Relaxed structures from a DFT study of an O vacancy near the interface of amorphous Al2O3 on amorphous InGaZnO4

They can include metastable forms and reference structures, such as a clean host or a free molecule. Learned potentials proposed many of the starting structures, and made any amorphous part.

A periodic cell (Al52Ga20In20O157Zn20), relaxed in HSE06:
269
Lattice="11 0 0 0 11 0 0 0 25.6374" pbc="T T T"
O 7.596 9.444 0.206
O 0.272 9.867 0.195
Ga 8.319 3.728 0.288
In 2.598 3.937 0.44
Zn 6.927 0.22 0.578
Zn 3.548 0.505 0.621
O 5.713 7.18 0.641
In 9.429 9.022 1.009
Ga 5.724 5.288 1.063
O 8.978 5.281 1.128
In 10.952 6.092 1.101
In 3.579 7.459 1.063
O 1.396 7.675 1.095
O 5.893 3.165 1.16
O 3.87 5.355 1.238
O 9.162 2.628 1.528
O 3.033 2.157 1.56
Zn 0.084 2.851 1.589
O 3.358 9.806 1.598
O 0.426 0.911 1.679
Zn 1.478 9.607 1.778
O 0.977 4.482 2.108
O 5.907 0.233 2.305
O 9.729 7.495 2.488
O 8.885 10.455 2.495
Ga 5.786 2.05 2.566
O 6.42 5.515 2.838
Zn 8.489 5.815 2.994
Ga 10.434 0.252 3.055
O 4.287 7.63 3.064
Ga 2.86 2.016 3.362
Zn 8.946 2.847 3.398
O 0.499 9.715 3.481
In 4.27 9.778 3.467
O 7.266 1.983 3.749
O 1.159 6.684 3.727
O 4.579 2.646 3.792
Zn 5.027 4.547 3.949
Ga 1.472 4.844 3.901
Ga 10.853 7.948 3.89
In 7.385 10.78 3.986
O 3.055 0.383 4.25
O 1.519 2.935 4.188
O 9.447 4.465 4.323
In 6.011 7.213 4.277
O 10.099 1.439 4.39
Zn 2.972 7.026 4.368
O 6.051 9.28 4.355
O 3.269 5.074 4.507
O 7.935 6.841 4.934
O 2.979 8.83 5.1
Zn 1.634 10.225 5.104
Zn 10.847 3.269 5.409
Ga 6.714 2.501 5.486
O 6.264 4.261 5.45
O 10.58 8.052 5.66
O 8.465 10.252 5.7
O 5.968 0.883 5.817
O 1.032 4.842 5.89
In 8.277 4.99 6.021
Zn 3.947 1.031 6.065
O 4.994 6.821 6.107
In 2.822 3.535 6.175
In 9.787 0.756 6.447
O 8.351 2.62 6.35
In 8.683 8.224 6.498
O 0.589 10.621 6.623
Zn 0.371 6.504 6.669
In 3.837 8.302 6.931
O 10.954 2.424 7.123
O 4.306 10.402 7.181
O 9.473 6.279 7.339
Zn 5.536 5.406 7.42
In 6.577 10.758 7.502
O 1.704 7.745 7.6
O 4.039 4.19 7.785
O 7.111 8.737 7.76
O 7.33 4.642 7.885
Ga 0.775 9.365 7.91
O 8.498 0.553 8.149
In 7.96 2.669 8.479
O 6.038 1.879 8.613
O 10.111 9.108 8.719
Ga 4.391 2.695 8.77
In 0.239 3.038 9.039
Zn 8.591 5.597 9.012
O 4.154 8.441 9
Ga 3.929 10.362 9.027
O 3.426 1.185 9.305
O 5.731 6.212 9.293
O 1.981 9.841 9.285
O 9.36 3.793 9.582
Zn 2.252 7.736 9.595
In 6.257 8.199 9.616
O 5.803 10.364 9.637
O 10.998 1.17 9.885
O 1.766 3.924 10.012
In 9.391 10.944 9.961
Zn 1.742 0.492 10.238
O 8.305 7.087 10.249
Ga 9.967 7.953 10.198
O 0.481 6.982 10.414
Zn 6.176 1.105 10.527
O 4.521 3.536 10.465
Ga 4.681 5.379 10.501
O 8.075 1.476 10.614
O 3.18 6.524 10.811
Ga 2.885 3.043 11.283
O 9.722 9.412 11.361
In 1.245 5.427 11.611
In 9.139 2.823 11.744
O 2.209 1.454 11.827
O 3.308 9.417 11.924
Zn 7.548 6.298 11.999
Ga 4.188 7.612 12.032
O 5.837 8.575 11.976
O 10.912 3.764 12.118
O 5.437 6.02 12.111
O 5.269 1.237 12.216
O 8.115 4.534 12.415
O 2.84 4.343 12.541
Zn 4.905 10.388 12.495
O 10.128 1.197 12.894
Ga 0.951 1.316 13.146
Ga 9.759 8.952 13.145
O 8.256 7.78 13.233
Ga 2.224 9.134 13.397
Zn 4.343 4.962 13.499
O 0.508 8.277 13.468
O 3.234 7.37 13.557
Ga 5.93 2.061 13.687
O 0.576 5.615 13.668
O 7.776 2.218 13.819
Ga 6.645 8.473 13.768
Al 10.97 4.009 13.879
O 5.857 3.861 14.015
O 1.482 10.779 13.985
Al 7.74 4.084 14.08
O 6.21 10.22 14.1
O 1.016 2.683 14.35
O 9.468 9.944 14.637
Al 0.625 6.975 14.691
In 9.276 1.071 14.837
O 9.468 3.889 14.842
O 7.453 5.596 15.057
O 3.088 9.254 15.141
O 5.727 7.636 15.238
O 5.299 1.478 15.373
O 4.127 5.728 15.392
Al 3.63 7.532 15.36
O 10.184 7.239 15.645
Al 1.936 10.461 15.714
Al 6.159 10.961 15.696
O 1.961 6.779 15.776
O 3.066 3.434 15.867
Al 5.827 5.713 15.858
Al 1.386 2.567 16.117
Al 2.472 5.077 16.149
Al 8.617 6.503 16.086
Al 9.82 8.979 16.098
O 7.801 0.319 16.242
O 2.234 1.04 16.319
O 10.526 1.9 16.422
Al 4.588 2.779 16.427
O 0.697 4.291 16.41
O 8.177 8.259 16.39
O 0.456 9.672 16.402
Al 9.844 3.599 16.677
O 5.745 4.113 16.786
O 5.516 9.776 16.815
Al 6.498 8.242 16.942
O 8.07 2.803 17.225
O 8.908 5.143 17.21
O 3.952 7.696 17.308
O 6.645 6.413 17.373
Al 7.282 4.306 17.628
O 2.71 10.188 17.694
Al 7.894 1.161 17.789
O 4.293 1.941 17.937
O 2.59 5.242 17.908
Al 4.176 9.339 17.86
O 1.523 2.554 18.115
Al 0.97 9.585 18.108
Al 2.627 1.074 18.158
Al 2.742 6.905 18.363
O 10.274 3.494 18.526
Al 1.111 4.336 18.497
O 1.372 7.959 18.588
O 10.17 9.084 18.555
O 6.482 0.544 18.656
Al 10.883 1.803 18.707
O 6.721 8.505 18.724
O 9.323 0.813 18.754
O 0.085 5.761 18.847
O 0.845 0.195 18.86
Al 7.191 6.791 19.149
Al 9.444 5.048 19.209
O 7.446 4.741 19.331
O 8.923 6.835 19.343
Al 10.678 7.433 19.274
Al 5.113 1.512 19.476
O 4.543 9.358 19.637
Al 9.48 10.301 19.649
Al 6.375 9.975 19.796
O 3.34 0.884 19.889
O 3.466 6.768 19.968
O 1.838 4.272 20.297
O 5.986 2.802 20.45
O 5.949 6.392 20.361
O 0.429 1.895 20.486
O 7.992 10.175 20.5
Al 0.959 0.18 20.733
Al 4.849 7.77 20.75
Al 6.15 4.623 20.78
O 2.061 9.747 20.845
O 5.572 0.356 20.883
O 9.764 4.705 20.93
Al 3.745 10.463 20.942
Al 2.939 5.463 21.023
O 0.108 7.455 20.995
O 10.432 10.346 21.086
Al 1.309 3.023 21.429
O 6.2 8.79 21.455
O 4.365 4.559 21.614
Al 6.608 1.66 21.799
Al 0.068 5.759 21.789
Al 1.669 8.15 21.757
O 3.619 8.258 22.011
O 1.836 6.273 22.141
Al 7.599 9.613 22.123
O 8.27 2.338 22.228
O 7.183 4.841 22.297
Al 8.874 4.197 22.376
O 0.994 0.428 22.54
O 2.683 2.447 22.474
O 0.445 3.975 22.604
O 3.865 10.934 22.74
Al 4.148 3.345 22.885
Al 10.608 10.206 22.867
O 7.007 0.098 22.995
O 9.057 9.053 22.978
O 5.614 2.377 23.108
O 9.784 5.915 23.065
Al 2.462 0.846 23.283
O 0.764 8.818 23.258
O 5.042 6.445 23.595
Al 4.158 7.91 23.628
Al 6.582 5.744 23.704
Al 9.284 7.436 23.731
Al 5.357 10.826 23.694
Al 8.711 1.707 23.838
O 9.989 0.502 24.164
O 9.323 3.526 24.182
O 7.592 7.142 24.183
O 5.378 9.126 24.231
Al 0.112 3.894 24.29
O 4.076 3.452 24.652
O 2.848 8.037 24.765
O 2.146 0.479 24.931
Al 5.727 2.629 25.002
Al 1.056 8.357 24.984
O 7.514 1.936 25.144
O 6.706 4.594 25.094
O 5.204 0.79 25.194
O 1.006 5.106 25.166
O 10.275 7.617 25.196
Al 6.564 8.203 25.177
O 0.601 2.531 25.28
Al 0.441 0.705 25.453

A periodic cell (Al104Ga40In40O315Zn40, charge +2), relaxed in HSE06:
539
Lattice="11 11 0 -11 11 0 0 0 25.6374" pbc="T T T"
O -3.437 9.47 0.228
O 7.57 9.453 0.217
O 0.257 9.897 0.227
O 0.26 20.906 0.245
Ga -2.711 3.75 0.289
Ga -2.683 14.741 0.285
In 2.593 3.943 0.488
In 2.593 14.939 0.472
O 5.686 7.196 0.635
Zn -4.084 11.24 0.649
Zn 6.9 11.213 0.64
Zn 3.537 11.511 0.649
O -5.294 7.204 0.67
Zn -7.46 11.528 0.665
In -1.599 9.075 1.022
In -1.604 20.061 1.042
In -0.058 6.132 1.119
In -7.423 7.504 1.052
In 3.576 7.516 1.069
O 1.383 7.697 1.115
Ga -5.308 16.322 1.053
O -2.009 16.314 1.057
Ga 5.689 16.306 1.053
In -0.041 17.122 1.133
O 1.39 18.699 1.116
O -2.008 5.287 1.152
O -5.167 14.225 1.184
O 5.837 14.202 1.156
O 3.837 5.383 1.319
O 3.84 16.386 1.279
O -1.93 2.644 1.569
Zn -0.032 2.882 1.599
O -7.671 9.819 1.611
O 3.335 9.78 1.582
O 3.078 13.188 1.621
O -1.906 13.669 1.599
Zn 0.005 13.879 1.591
O 0.412 0.964 1.742
O 0.396 11.947 1.714
O -7.851 13.21 1.692
Zn -9.548 9.615 1.828
Zn 1.455 9.637 1.813
O 0.916 4.453 2.18
O 0.927 15.464 2.171
O 5.787 11.25 2.312
O -5.184 11.289 2.361
O -1.338 7.539 2.505
O -2.205 10.56 2.476
O 8.798 10.555 2.483
Ga 5.739 13.071 2.536
O -1.359 18.526 2.521
Ga -5.298 13.104 2.555
O -4.609 16.589 2.839
O -4.627 5.539 2.851
Zn -2.561 16.792 2.895
Zn -2.568 5.854 2.959
O -6.739 7.689 3.07
O 4.318 7.686 3.089
Ga -0.635 11.291 3.065
Ga 10.363 11.285 3.073
Zn -2.259 2.843 3.424
Ga 2.827 12.996 3.413
O 0.409 9.729 3.487
In -6.752 9.859 3.489
In 4.29 9.866 3.452
Ga -8.178 12.996 3.464
Zn -2.105 13.874 3.49
O 0.397 20.713 3.497
O 1.074 6.729 3.718
O 1.041 17.697 3.718
O 7.096 13.029 3.799
O -3.836 13.075 3.783
Ga 1.366 4.901 3.918
Ga -0.249 7.988 3.928
O 4.574 13.652 3.875
Zn 4.969 15.646 3.947
Zn -6.032 15.731 3.918
O -6.4 13.682 4.001
Ga 1.333 15.849 3.958
Ga -0.278 18.959 3.958
In -3.651 10.879 4.082
In 7.395 10.892 4.148
O 2.914 11.328 4.114
In -5.016 7.295 4.249
O -8.093 11.346 4.184
O -1.671 15.569 4.229
Zn 2.899 7.123 4.277
In 6.04 7.329 4.33
O 1.626 13.978 4.343
Zn 2.854 18.098 4.263
O 1.633 3.005 4.419
O -1.651 4.404 4.364
O -4.987 9.355 4.413
O 6.027 9.387 4.446
O -0.935 1.458 4.46
O 3.189 5.167 4.541
O -0.91 12.442 4.472
O 3.198 16.165 4.561
O -3.088 6.856 4.882
Zn -9.403 10.145 5.028
Zn 1.626 10.172 5.024
O -8.028 8.81 5.14
O 2.979 8.821 5.144
O -3.078 17.948 5.056
Ga -4.931 13.536 5.309
Zn -0.241 3.195 5.415
O -4.684 15.319 5.403
O -2.336 10.099 5.513
O 8.787 10.074 5.511
Ga 5.712 13.383 5.482
O 6.158 15.199 5.505
O -0.418 8.117 5.719
Zn 0.146 13.915 5.675
O -0.345 19.102 5.761
O 0.813 4.911 5.883
In -2.839 5.015 5.945
O -4.616 11.902 5.926
O 0.85 15.87 5.879
O 6.623 11.886 5.958
In -2.645 16.063 5.961
O -5.913 6.827 6.117
O 5.006 6.758 6.125
In 2.638 3.894 6.223
In 2.797 15.005 6.356
In -2.386 8.217 6.508
In -1.208 11.511 6.479
In 9.809 11.551 6.482
O 4.161 13.307 6.578
In -2.307 19.256 6.619
Zn 0.245 6.563 6.725
O -10.178 10.67 6.749
O 0.809 10.708 6.708
Zn 0.309 17.507 6.705
In -7.111 8.28 6.929
In 3.884 8.279 6.937
O -1.256 13.569 7.029
O -1.138 2.587 7.066
Zn 2.777 11.923 7.106
O 1.512 13.501 7.174
O 1.715 2.411 7.295
O -1.666 6.31 7.327
O -6.887 10.402 7.339
O 4.168 10.379 7.287
Zn -8.463 11.688 7.345
O -6.628 14.621 7.271
Zn -5.353 16.238 7.3
Zn 5.61 16.378 7.396
O -1.564 17.295 7.396
O 1.711 7.679 7.614
O 1.748 18.639 7.607
O -3.978 8.774 7.74
In -4.613 10.788 7.652
In 6.39 10.816 7.679
O -3.572 4.397 7.782
O 7.047 8.795 7.799
O -3.526 15.384 7.754
Ga 0.822 9.306 7.926
Ga 0.787 20.214 7.918
O 3.975 15.476 7.994
O -2.562 11.395 8.123
O 8.476 11.426 8.148
In -2.885 13.521 8.525
In 8.103 13.543 8.521
Ga 4.427 13.708 8.56
O -0.907 19.996 8.617
O -0.864 9.061 8.668
O -4.881 12.778 8.724
O 6.096 12.881 8.663
Ga -6.549 13.528 8.746
In 0.269 2.965 8.784
In 0.273 13.99 8.81
Zn -2.438 5.488 9.005
O -6.786 8.269 9.013
O 4.201 8.324 9.026
Zn -2.386 16.448 9.012
O 3.351 12.153 9.109
O 5.733 6.023 9.151
Ga 3.912 10.224 9.183
O -7.62 12.053 9.219
O -5.078 6.075 9.275
O -9.036 9.717 9.331
O 1.992 9.755 9.345
Ga -7.082 10.122 9.264
O 0.022 1.034 9.535
O 0.01 12.051 9.498
O -1.54 3.775 9.622
Zn 2.238 7.634 9.603
In -4.667 8.093 9.624
In 6.274 8.063 9.601
O -1.537 14.752 9.641
Zn 2.229 18.515 9.562
O -5.234 10.278 9.767
O 5.721 10.371 9.771
O 1.637 3.946 9.971
In -1.578 10.887 9.956
In 9.376 10.933 10.006
O 1.666 14.89 10.019
Ga -1.063 18.869 10.136
O -2.684 7.05 10.21
Ga -1.028 7.905 10.168
Zn 1.7 11.495 10.157
O -2.738 18.009 10.19
Zn -9.339 11.384 10.257
O -6.615 14.513 10.301
O 0.472 6.93 10.391
O 4.512 14.428 10.37
Ga 4.702 16.28 10.387
O 0.438 17.883 10.375
Ga 4.684 5.331 10.465
Zn -4.727 12.036 10.619
Zn 6.15 12.22 10.56
O -2.841 12.453 10.584
O 8.105 12.504 10.591
O 3.204 6.471 10.791
O 3.219 17.423 10.77
Ga 2.761 3.06 11.195
Ga 2.869 14.022 11.198
O -1.26 9.364 11.327
O -1.271 20.345 11.287
In 1.15 5.364 11.624
In 1.165 16.303 11.614
O -8.846 12.436 11.73
O 2.181 12.417 11.723
In -1.801 2.852 11.752
O -7.63 9.394 11.825
In -1.8 13.807 11.783
O 5.887 8.487 11.946
O 3.372 9.38 11.875
O -5.557 5.927 12.031
O 5.458 5.947 12.047
Zn -3.463 6.278 11.997
Ga -6.768 7.512 11.983
Ga 4.213 7.563 12.006
O -5.12 8.482 11.984
Zn -3.434 17.265 12.009
O -5.724 12.192 12.221
O 5.26 12.218 12.236
O -0.038 3.694 12.268
O -0.053 14.672 12.283
O -2.874 4.527 12.401
Zn 4.988 10.339 12.434
O -2.884 15.5 12.392
O 2.84 4.314 12.489
Zn -6.039 10.317 12.502
O 2.842 15.27 12.512
O -0.873 1.081 12.783
O -0.86 12.066 12.813
Ga 0.937 1.266 13.096
Ga -1.209 8.946 13.135
Ga 0.96 12.268 13.083
Ga -1.207 19.934 13.102
O -2.706 7.761 13.216
O -2.707 18.758 13.199
Ga -8.715 9.111 13.338
O 0.541 8.281 13.444
Ga 2.28 9.118 13.367
O 0.542 19.278 13.414
Zn 4.335 4.905 13.48
O 3.269 7.356 13.535
Zn 4.351 15.889 13.453
O 3.267 18.38 13.509
O 0.575 16.616 13.64
O 0.569 5.63 13.657
Ga -5.059 13.027 13.689
Ga 5.943 13.037 13.696
Ga -4.314 8.433 13.785
Ga 6.682 8.436 13.766
O -3.207 13.171 13.761
O 7.794 13.185 13.767
O -9.458 10.748 13.928
O 1.547 10.755 13.944
O -5.13 14.829 13.997
O 5.881 14.838 14.018
Al 0.062 4.007 14.071
Al -3.243 4.063 14.065
O -4.761 10.185 14.095
O 6.243 10.184 14.077
Al 0.067 14.996 14.078
Al -3.248 15.05 14.061
O 1.029 2.552 14.341
O 1.029 13.539 14.349
O -1.516 9.933 14.629
O 9.486 9.935 14.588
Al 0.647 17.982 14.648
Al 0.64 6.989 14.681
O -1.558 3.814 14.845
In -1.689 12.061 14.81
In 9.294 12.065 14.794
O -1.562 14.801 14.846
O -3.528 5.586 15.041
O -3.528 16.578 15.032
O -7.876 9.239 15.109
O 3.121 9.232 15.128
O -5.259 7.61 15.234
O 5.751 7.607 15.226
Al -7.349 7.514 15.334
Al 3.648 7.51 15.348
O 4.134 16.705 15.345
O 4.137 5.701 15.363
O -5.684 12.453 15.371
O 5.321 12.452 15.376
O -0.8 7.24 15.641
O -0.801 18.238 15.598
Al -9.041 10.436 15.678
Al 1.964 10.443 15.686
Al -4.819 10.936 15.694
Al 6.181 10.93 15.679
O 1.98 17.779 15.735
O 3.081 3.413 15.847
Al -5.165 5.691 15.833
O 1.98 6.773 15.758
Al -5.159 16.697 15.836
O 3.085 14.416 15.851
Al -1.165 19.973 16.049
Al 1.41 2.532 16.095
O 0.672 4.274 16.103
Al 2.452 5.053 16.109
Al -2.369 6.496 16.077
Al -1.166 8.976 16.099
Al 1.42 13.534 16.097
O 0.671 15.276 16.09
Al 2.456 16.059 16.095
Al -2.361 17.491 16.059
O -3.181 11.327 16.23
O 7.822 11.313 16.221
O -8.754 12.007 16.317
O 2.259 12.011 16.326
O -0.469 1.877 16.445
O 8.196 8.249 16.366
O -2.817 8.252 16.378
O 0.478 9.665 16.384
Al -6.398 13.764 16.42
Al 4.604 13.763 16.422
O 0.466 20.662 16.378
O -0.461 12.878 16.465
Al -1.177 3.573 16.667
Al -1.172 14.576 16.669
O 5.535 9.748 16.801
O -5.47 9.754 16.811
O -5.239 15.101 16.77
O 5.755 15.103 16.776
Al -4.492 8.219 16.944
Al 6.522 8.222 16.937
O -2.072 5.138 17.203
O -2.915 13.81 17.249
O 8.08 13.804 17.245
O -2.066 16.144 17.197
O -7.041 7.667 17.297
O 3.962 7.663 17.302
O -4.339 6.391 17.367
O -4.332 17.392 17.362
Al -3.714 4.315 17.628
Al -3.708 15.321 17.625
O -8.277 10.163 17.688
O 2.732 10.165 17.698
Al 7.903 12.149 17.778
Al -3.1 12.158 17.786
O 2.52 5.215 17.875
Al -6.815 9.312 17.854
Al 4.193 9.31 17.851
O -6.701 12.935 17.932
O 4.305 12.939 17.937
O 2.517 16.223 17.863
O 1.536 2.582 18.068
Al 0.989 9.585 18.093
Al -8.366 12.058 18.149
O 1.542 13.588 18.069
Al 0.977 20.583 18.092
Al 2.642 12.063 18.153
Al 2.732 6.88 18.344
Al 2.735 17.883 18.344
O -0.679 3.512 18.5
O -0.817 9.094 18.547
O -0.675 14.519 18.5
Al 1.147 4.309 18.641
O 1.373 7.951 18.578
Al -0.109 12.794 18.643
Al 1.153 15.313 18.642
O 1.377 18.952 18.578
O -0.806 20.095 18.577
Al -0.11 1.792 18.655
O -4.276 8.491 18.725
O 6.734 8.492 18.718
O -4.513 11.54 18.655
O 6.491 11.535 18.651
O -10.128 11.207 18.84
O 0.872 11.208 18.835
O -1.671 11.815 18.754
O 9.33 11.813 18.753
O 0.115 5.749 18.899
O 0.12 16.752 18.908
Al -3.794 17.783 19.15
Al -1.545 5.05 19.209
Al -3.798 6.781 19.151
Al -1.54 16.052 19.214
O -3.54 4.744 19.335
O -2.06 6.834 19.325
Al -0.31 7.439 19.276
O -3.537 15.745 19.332
O -2.058 17.834 19.33
Al -0.306 18.442 19.287
Al -5.884 12.513 19.474
Al 5.125 12.512 19.474
O 4.55 9.349 19.634
O -6.455 9.355 19.637
Al -1.52 10.302 19.648
Al 9.484 10.306 19.658
Al -4.623 9.971 19.793
Al 6.381 9.968 19.792
O 3.464 6.74 19.95
O -7.658 11.888 19.887
O 3.345 11.89 19.887
O 3.472 17.741 19.948
O 1.873 4.247 20.349
O 1.887 15.248 20.345
O -5.042 6.393 20.367
O 5.953 6.39 20.356
O 0.452 12.918 20.448
O 0.45 1.916 20.454
O -3.008 10.173 20.502
O 7.995 10.169 20.504
O -5.022 13.809 20.459
O 5.988 13.806 20.461
Al -6.15 7.771 20.738
Al 4.847 7.767 20.738
Al -10.031 11.201 20.727
Al 0.967 11.201 20.717
Al -4.847 15.628 20.788
Al 6.157 15.627 20.794
O -1.235 4.71 20.94
O -8.936 9.765 20.864
O 2.063 9.761 20.853
Al -7.247 10.475 20.948
Al 3.752 10.473 20.937
O -5.43 11.36 20.887
O 5.574 11.356 20.882
O -1.234 15.71 20.943
O 0.098 7.48 21.004
O 0.1 18.481 21.015
Al 2.948 5.477 21.058
O -0.56 10.367 21.078
Al 2.955 16.48 21.059
O -0.563 21.38 21.093
Al 1.298 3.003 21.476
O -4.806 8.796 21.462
O 6.198 8.788 21.457
Al 1.305 14.003 21.468
O 4.373 4.576 21.647
O 4.38 15.58 21.65
Al 0.051 5.783 21.797
Al 1.659 8.17 21.765
Al -4.408 12.671 21.811
Al 6.604 12.664 21.811
Al 0.058 16.78 21.805
Al 1.66 19.173 21.772
O -7.385 8.244 22.005
O 3.61 8.235 22.005
O 1.816 6.28 22.149
Al -3.41 9.627 22.129
Al 7.595 9.617 22.128
O 1.825 17.286 22.149
O -2.745 13.346 22.243
O -3.813 4.853 22.314
O 8.266 13.349 22.253
O -3.815 15.85 22.305
Al -2.124 4.199 22.39
Al -2.129 15.194 22.385
O -10.009 11.472 22.544
O 0.986 11.467 22.533
O 2.688 13.449 22.5
O -8.316 13.459 22.511
O 0.424 3.97 22.634
O 0.443 14.979 22.625
O 3.859 10.929 22.745
O -7.136 10.941 22.76
Al -0.397 10.234 22.861
Al -6.86 14.365 22.914
Al 4.145 14.355 22.904
Al -0.397 21.239 22.873
O -1.946 9.078 22.983
O 9.056 9.073 22.991
O -3.999 11.115 23.012
O 7.002 11.105 23.002
O -1.216 5.934 23.084
O -5.398 13.388 23.133
O 5.605 13.378 23.122
O -1.208 16.931 23.091
O 0.759 8.851 23.27
Al 2.46 11.844 23.294
Al -8.538 11.853 23.306
O 0.762 19.859 23.279
O 5.036 6.449 23.621
O -5.958 6.47 23.642
Al -6.852 7.931 23.63
Al 4.145 7.911 23.628
Al -4.415 5.767 23.712
Al -1.718 7.463 23.741
Al -5.647 10.85 23.725
Al 5.351 10.832 23.703
Al -4.419 16.754 23.707
Al -1.716 18.456 23.753
Al -2.315 12.707 23.853
Al 8.69 12.712 23.863
O -1.685 3.539 24.216
O -3.411 7.169 24.195
O -5.638 9.146 24.247
O 5.362 9.13 24.23
O -1.018 11.52 24.177
O 9.991 11.53 24.191
O -1.685 14.53 24.193
O -3.412 18.152 24.191
Al 0.104 3.914 24.323
Al 0.102 14.92 24.311
O -6.942 14.472 24.687
O 4.069 14.469 24.671
O 2.83 8.043 24.765
O 2.833 19.066 24.768
Al 1.045 8.388 24.998
O -8.858 11.532 24.969
O 2.133 11.508 24.951
Al 5.703 13.614 25.01
Al -5.283 13.653 25.02
Al 1.041 19.395 25.006
O -4.29 4.635 25.118
O -4.313 15.602 25.104
O 1.003 5.112 25.223
O -0.736 7.649 25.216
Al -4.452 8.218 25.185
Al 6.55 8.212 25.171
O -5.803 11.813 25.233
O 5.186 11.791 25.206
O -3.499 12.96 25.179
O 7.488 12.95 25.164
O 1.007 16.112 25.212
O -0.73 18.658 25.224
O 0.593 2.562 25.341
O 0.579 13.554 25.315
Al 0.432 0.731 25.494
Al 0.427 11.729 25.473
